Relaxed crystal structures

AuInHfF6 (Cmme), relaxed in r2SCAN:
{"group": "Cmme", "cell": {"a": 7.317, "b": 10.5, "c": 7.812}, "sites": [["Au", "4g", 0, 0.25, 0.3549], ["In", "4g", 0, 0.25, 0.6713], ["Hf", "4a", 0.25, 0, 0], ["F", "8m", 0, 0.0885, 0.0933], ["F", "16o", 0.1803, 0.1241, 0.8106]]}

AuInHfF6 (Fmmm), relaxed in r2SCAN:
{"group": "Fmmm", "cell": {"a": 5.589, "b": 5.815, "c": 34.102}, "sites": [["Au", "8f", 0.25, 0.25, 0.25], ["In", "8i", 0, 0, 0.1844], ["Hf", "8i", 0, 0, 0.0532], ["F", "8g", 0.2093, 0, 0], ["F", "16j", 0.25, 0.25, 0.0602], ["F", "8i", 0, 0, 0.1085], ["F", "16j", 0.25, 0.25, 0.1631]]}

HfF4 (Fmmm), no spin, relaxed in r2SCAN:
{"group": "Fmmm", "cell": {"a": 5.448, "b": 6.21, "c": 15.377}, "sites": [["Hf", "8i", 0, 0, 0.117], ["F", "8g", 0.2142, 0, 0], ["F", "16j", 0.25, 0.25, 0.1288], ["F", "8i", 0, 0, 0.2402]]}

AuInHfF6 (P21), relaxed in r2SCAN:
{"group": "P2_1", "cell": {"a": 5.528, "b": 5.548, "c": 33.474, "beta": 87.18}, "sites": [["Hf", "2a", 0.2479, 0.1672, 0.9817], ["Hf", "2a", 0.0215, 0.336, 0.0964], ["Hf", "2a", 0.5271, 0.8376, 0.1321], ["Hf", "2a", 0.798, 0.1486, 0.2128], ["In", "2a", 0.2974, 0.6556, 0.2401], ["In", "2a", 0.7994, 0.1436, 0.3342], ["In", "2a", 0.2993, 0.6511, 0.3614], ["In", "2a", 0.2536, 0.4693, 0.5008], ["Au", "2a", 0.5203, 0.7279, 0.4351], ["Au", "2a", 1.0145, 0.2324, 0.4406], ["Au", "2a", 0.5164, 0.2273, 0.4403], ["Au", "2a", 1.0226, 0.7331, 0.4365], ["F", "2a", 0.4894, 0.4569, 0.9966], ["F", "2a", 0.025, 0.4618, 0.9907], ["F", "2a", 0.0197, 0.6601, 0.062], ["F", "2a", 0.753, 0.344, 0.0527], ["F", "2a", 0.2199, 0.2399, 0.0462], ["F", "2a", 0.5514, 0.7651, 0.0681], ["F", "2a", 0.2649, 0.0491, 0.1109], ["F", "2a", 0.2877, 0.5428, 0.1173], ["F", "2a", 0.8001, 0.0397, 0.1049], ["F", "2a", 0.7486, 0.5422, 0.1235], ["F", "2a", 0.7903, 0.8342, 0.1771], ["F", "2a", 0.5272, 0.1531, 0.1685], ["F", "2a", -0.0151, 0.2583, 0.161], ["F", "2a", 0.3054, 0.7504, 0.1798], ["F", "2a", 0.0986, 0.3533, 0.2277], ["F", "2a", 0.0024, 0.8925, 0.2421], ["F", "2a", 0.6093, 0.4621, 0.2207], ["F", "2a", 0.5161, 0.9602, 0.2422], ["F", "2a", 0.7754, 0.2447, 0.2769], ["F", "2a", 0.297, 0.5576, 0.2983], ["F", "2a", 0.6252, 0.8193, 0.3363], ["F", "2a", 0.115, 0.9532, 0.3359], ["F", "2a", -0.0222, 0.4276, 0.3582], ["F", "2a", 0.4904, 0.303, 0.3588]]}

AuInHfF6 (P-1), relaxed in r2SCAN:
{"group": "P-1", "cell": {"a": 5.56, "b": 5.646, "c": 32.64, "alpha": 92.19, "beta": 84.98, "gamma": 90.2}, "sites": [["Hf", "2i", 0.7253, 0.26, 0.0766], ["Hf", "2i", -0.0338, 0.9713, 0.161], ["Hf", "2i", 0.4695, 0.4776, 0.1949], ["Hf", "2i", 0.7173, 0.8037, 0.2789], ["In", "2i", 0.2302, 0.7632, 0.0505], ["In", "2i", 0.215, 0.3157, 0.3073], ["In", "2i", 0.6727, 0.1073, 0.3991], ["In", "2i", 0.1749, 0.5508, 0.4066], ["Au", "2i", 0.3941, 0.3452, 0.4694], ["Au", "2i", 0.8894, 0.3375, 0.4686], ["Au", "2i", 0.3947, 0.8579, 0.4581], ["Au", "2i", 0.8897, 0.8502, 0.459], ["F", "2i", 0.768, 0.3211, 0.0101], ["F", "2i", 0.4421, 0.4754, 0.0599], ["F", "2i", 0.5132, 0.0086, 0.049], ["F", "2i", 0.9198, 0.5644, 0.0679], ["F", "2i", 0.0076, 0.0589, 0.0484], ["F", "2i", 0.7173, 0.9593, 0.1143], ["F", "2i", -0.0215, 0.2737, 0.1226], ["F", "2i", 0.5214, 0.3863, 0.1294], ["F", "2i", 0.1969, 0.8662, 0.1123], ["F", "2i", 0.2322, 0.1797, 0.18], ["F", "2i", 0.6904, 0.1815, 0.1875], ["F", "2i", 0.2025, 0.6763, 0.1762], ["F", "2i", 0.7467, 0.6772, 0.1683], ["F", "2i", 0.721, 0.488, 0.2413], ["F", "2i", 0.4606, 0.7972, 0.2331], ["F", "2i", 0.9173, 0.9116, 0.2265], ["F", "2i", 0.2534, 0.3828, 0.2446], ["F", "2i", 0.0056, 0.0259, 0.2962], ["F", "2i", -0.0565, 0.573, 0.3029], ["F", "2i", 0.5248, 0.1105, 0.2888], ["F", "2i", 0.4253, 0.6266, 0.3073], ["F", "2i", 0.6841, 0.8792, 0.3475], ["F", "2i", 0.4128, 0.3064, 0.3634], ["F", "2i", 0.9618, 0.3138, 0.3651]]}

AuInHfF6 (P-42m), relaxed in r2SCAN:
{"group": "P-42m", "cell": {"a": 9.542, "c": 7.246}, "sites": [["Au", "4n", 0.0969, 0.0969, 0.8384], ["In", "4n", 0.1812, 0.1812, 0.2381], ["Hf", "2e", 0.5, 0, 0], ["Hf", "2f", 0.5, 0, 0.5], ["F", "8o", 0.363, 0.157, 0.0682], ["F", "8o", 0.3466, 0.1442, 0.4322], ["F", "8o", 0.4078, 0.9199, 0.2502]]}

AuInHfF6 (P-1), relaxed in r2SCAN:
{"group": "P-1", "cell": {"a": 5.495, "b": 5.658, "c": 32.922, "alpha": 90.17, "beta": 81.3, "gamma": 90.23}, "sites": [["Hf", "2i", 0.6956, 0.2437, 0.0766], ["Hf", "2i", 0.9066, 0.9374, 0.1605], ["Hf", "2i", 0.3942, 0.4365, 0.1951], ["Hf", "2i", 0.6122, 0.7467, 0.2783], ["In", "2i", 0.2112, 0.7514, 0.0501], ["In", "2i", 0.0983, 0.2553, 0.3082], ["In", "2i", 0.5325, -0.0038, 0.3981], ["In", "2i", 0.0365, 0.423, 0.4144], ["Au", "2i", 0.0164, -0.118, 0.437], ["Au", "2i", 0.587, 0.6216, 0.4492], ["Au", "2i", 0.305, 0.2207, 0.4692], ["Au", "2i", 0.7792, 0.2274, 0.4891], ["F", "2i", 0.7664, 0.3228, 0.0102], ["F", "2i", 0.412, 0.4558, 0.0598], ["F", "2i", 0.4998, 0.9945, 0.0481], ["F", "2i", 0.8889, 0.5533, 0.0685], ["F", "2i", 0.9924, 0.0503, 0.0482], ["F", "2i", 0.6721, 0.9362, 0.1143], ["F", "2i", 0.9357, 0.2472, 0.1222], ["F", "2i", 0.472, 0.3595, 0.1294], ["F", "2i", 0.1586, 0.8433, 0.1119], ["F", "2i", 0.1649, 0.1426, 0.1801], ["F", "2i", 0.6214, 0.1437, 0.1874], ["F", "2i", 0.1347, 0.6397, 0.1758], ["F", "2i", 0.6811, 0.6442, 0.1682], ["F", "2i", 0.6329, 0.4399, 0.2408], ["F", "2i", 0.3706, 0.7502, 0.2328], ["F", "2i", 0.8351, 0.8666, 0.2265], ["F", "2i", 0.1577, 0.3324, 0.245], ["F", "2i", 0.8968, 0.9636, 0.2971], ["F", "2i", 0.8193, 0.5036, 0.3039], ["F", "2i", 0.4169, 0.0542, 0.2886], ["F", "2i", 0.3031, 0.567, 0.3059], ["F", "2i", 0.546, 0.8034, 0.3453], ["F", "2i", 0.2866, 0.2493, 0.3641], ["F", "2i", 0.8275, 0.2342, 0.3684]]}

AuInHfF6 (P-1), relaxed in r2SCAN:
{"group": "P-1", "cell": {"a": 5.583, "b": 5.587, "c": 33.239, "alpha": 91.35, "beta": 85.41, "gamma": 89.96}, "sites": [["Hf", "2i", 0.1306, 0.8808, 0.0437], ["Hf", "2i", 0.5933, 0.3878, 0.1925], ["Hf", "2i", 0.8372, 0.094, 0.2756], ["Hf", "2i", 0.3397, 0.5869, 0.3099], ["In", "2i", 0.6317, 0.3822, 0.0665], ["In", "2i", 0.0977, 0.895, 0.1681], ["In", "2i", 0.6197, 0.8955, 0.3849], ["In", "2i", 1.092, 0.4417, 0.4293], ["Au", "2i", 0.9585, 0.9437, 0.4408], ["Au", "2i", 0.6158, 0.5832, 0.4485], ["Au", "2i", 0.417, 0.1227, 0.4532], ["Au", "2i", 0.7821, 0.2661, 0.5023], ["F", "2i", 0.1415, 0.1527, 0.0008], ["F", "2i", 0.6838, 0.2866, 0.0054], ["F", "2i", 0.4334, 0.6894, 0.0618], ["F", "2i", 0.3372, 0.1515, 0.0669], ["F", "2i", 0.9561, 0.5648, 0.054], ["F", "2i", 0.8431, 0.0755, 0.0692], ["F", "2i", 0.0971, 0.8311, 0.1083], ["F", "2i", 0.6304, 0.4474, 0.1269], ["F", "2i", 0.3072, 0.6004, 0.1759], ["F", "2i", 0.3859, 0.1327, 0.1657], ["F", "2i", 0.7872, 0.6949, 0.1835], ["F", "2i", 0.8836, 0.1985, 0.1657], ["F", "2i", 0.5967, 0.0773, 0.2285], ["F", "2i", 0.8422, 0.403, 0.2389], ["F", "2i", 0.3924, 0.5121, 0.2444], ["F", "2i", 0.0741, 0.9944, 0.2288], ["F", "2i", 0.0908, 0.3196, 0.2954], ["F", "2i", 0.5376, 0.2755, 0.2997], ["F", "2i", 0.0742, 0.7971, 0.2918], ["F", "2i", 0.6135, 0.8015, 0.2848], ["F", "2i", 0.6209, 0.5741, 0.3498], ["F", "2i", 0.3265, 0.9001, 0.3485], ["F", "2i", 0.8203, 0.0645, 0.3391], ["F", "2i", 0.166, 0.4789, 0.3638]]}

AuInHfF6 (P21/c), relaxed in r2SCAN:
{"group": "P2_1/c", "cell": {"a": 24.389, "b": 5.522, "c": 7.997, "beta": 94.54}, "sites": [["Au", "4e", 0.0338, 0.122, 0.1162], ["Au", "4e", 0.0403, 0.6233, 0.1213], ["In", "4e", 0.0994, 0.175, 0.8611], ["In", "4e", 0.4401, 0.6958, 0.2232], ["Hf", "4e", 0.2242, 0.6732, 0.93], ["Hf", "4e", 0.3164, 0.177, 0.1994], ["F", "4e", 0.155, 0.0306, 0.447], ["F", "4e", 0.1668, 0.5449, 0.43], ["F", "4e", 0.201, 0.7433, 0.1867], ["F", "4e", 0.2384, 0.1598, 0.3018], ["F", "4e", 0.2697, 0.0372, 0.6062], ["F", "4e", 0.2713, 0.5386, 0.523], ["F", "4e", 0.302, 0.6578, 0.8246], ["F", "4e", 0.3393, 0.2465, 0.4446], ["F", "4e", 0.3738, 0.0365, 0.7106], ["F", "4e", 0.3862, 0.5155, 0.6726], ["F", "4e", 0.4414, 0.6712, 0.9654], ["F", "4e", 0.4891, 0.096, 0.794]]}

AuInHfF6 (P-1), no spin, relaxed in r2SCAN:
{"group": "P-1", "cell": {"a": 5.398, "b": 5.508, "c": 36.152, "alpha": 92.97, "beta": 86.57, "gamma": 89.8}, "sites": [["Hf", "2i", 0.1855, 0.3245, 0.3184], ["Hf", "2i", 0.1734, 0.3204, 0.0952], ["Hf", "2i", 0.6846, 0.8973, 0.3188], ["Hf", "2i", 0.6737, 0.7522, 0.0953], ["In", "2i", 0.1793, 0.3234, 0.2069], ["In", "2i", 0.6784, 0.8238, 0.2071], ["In", "2i", 0.8762, 0.5816, 0.4137], ["In", "2i", 0.7494, 0.2258, 0.001], ["Au", "2i", 0.5509, 0.3709, 0.4624], ["Au", "2i", 0.6923, 0.8918, 0.4739], ["Au", "2i", 0.2025, 0.7486, 0.4643], ["Au", "2i", 0.0597, 0.2399, 0.4601], ["F", "2i", 0.1877, 0.4192, 0.2634], ["F", "2i", 0.1763, 0.2276, 0.1504], ["F", "2i", 0.1644, 0.4776, 0.3716], ["F", "2i", 0.1681, 0.1828, 0.042], ["F", "2i", 0.3526, 1.0548, 0.3476], ["F", "2i", 0.013, 0.6008, 0.0666], ["F", "2i", 0.3432, -0.0023, 0.2166], ["F", "2i", 0.013, 0.6487, 0.1975], ["F", "2i", 0.0229, 1.0252, 0.2917], ["F", "2i", 0.3354, 0.6221, 0.1217], ["F", "2i", 0.4287, 0.617, 0.3186], ["F", "2i", -0.0691, 0.0287, 0.097], ["F", "2i", -0.0751, 0.5995, 0.3154], ["F", "2i", 0.4314, 0.0455, 0.0971], ["F", "2i", 0.5236, 0.1775, 0.2914], ["F", "2i", 0.8359, 0.4686, 0.1218], ["F", "2i", 0.8451, 0.1548, 0.2168], ["F", "2i", 0.5133, 0.4925, 0.1971], ["F", "2i", 0.8454, 0.1947, 0.3471], ["F", "2i", 0.5146, 0.4519, 0.0666], ["F", "2i", 0.6757, 0.7663, 0.2638], ["F", "2i", 0.6763, 0.882, 0.1505], ["F", "2i", 0.7109, 0.787, 0.3723], ["F", "2i", 0.6673, 0.8539, 0.042]]}
